Relaxed point defects in In3AlN4 (Cm)

Each is one defect in a periodic cell, named by the atoms that it adds and removes. Nearby atoms may have rearranged, and its site needn't be the most stable one. Unless it was free, the lattice is the bulk crystal's, which may come from another functional.

One interstitial Be atom (Al8BeIn24N32), relaxed in r2SCAN with the lattice free:
65
Lattice="12.7015 0 0.0205 -9.9013 -6.8395 -5.3105 -9.9013 6.8396 -5.3105" pbc="T T T"
N -14.614 -0.001 -10.096
N -5.315 -0.001 -9.289
Al -5.024 -1.856 -8.42
Al -11.53 -0.001 -8.407
Al -5.024 1.854 -8.42
In -8.7 -1.716 -8.036
Be -6.351 -0.001 -7.978
In -2.252 -0.001 -7.992
In -8.7 1.714 -8.036
N -9.822 -3.43 -7.482
N -3.413 -1.745 -7.481
N -9.845 -0.001 -7.485
N -3.413 1.742 -7.481
N -9.822 3.428 -7.482
N -6.567 -1.489 -7.239
N -6.567 1.487 -7.239
N -12.951 -3.427 -7.147
N -12.966 -0.001 -7.14
N -12.951 3.425 -7.147
In -0.202 -5.121 -5.785
In -6.543 -3.35 -5.826
In -0.188 -1.715 -5.798
In -0.188 1.713 -5.798
In -6.543 3.347 -5.826
In -0.202 5.119 -5.785
In -6.539 -0.001 -5.513
In -3.558 -5.125 -5.296
In -9.891 -3.419 -5.318
In -3.5 -1.713 -5.309
In -9.913 -0.001 -5.319
In -3.5 1.711 -5.309
In -9.891 3.417 -5.318
In -3.558 5.123 -5.296
N 1.679 -5.127 -4.776
N -4.689 -3.389 -4.812
N 1.68 -1.718 -4.78
N 1.68 1.715 -4.78
N -4.689 3.387 -4.812
N 1.679 5.125 -4.776
N -4.61 -0.001 -4.726
N -1.684 -5.128 -4.12
N 4.693 -3.36 -4.119
N -1.659 -1.712 -4.124
N -1.659 1.71 -4.124
N 4.693 3.358 -4.119
N -1.684 5.125 -4.12
N 4.608 -0.001 -4.023
Al -1.607 -3.414 -3.096
Al -1.601 -0.001 -3.108
Al -1.607 3.412 -3.096
Al 4.745 -1.703 -3.033
Al 4.745 1.701 -3.033
In -5.031 -3.379 -2.718
In 1.279 -1.719 -2.712
In 1.279 1.716 -2.712
In -5.031 3.377 -2.718
In 7.679 -0.001 -2.617
N 6.439 -1.7 -2.153
N 0.096 -0.001 -2.216
N 6.439 1.698 -2.153
N 3.272 -1.757 -1.792
N -3.021 -0.001 -1.81
N 3.272 1.754 -1.792
In 3.34 -0.001 -0.5
In -0.051 -0.001 -0.094
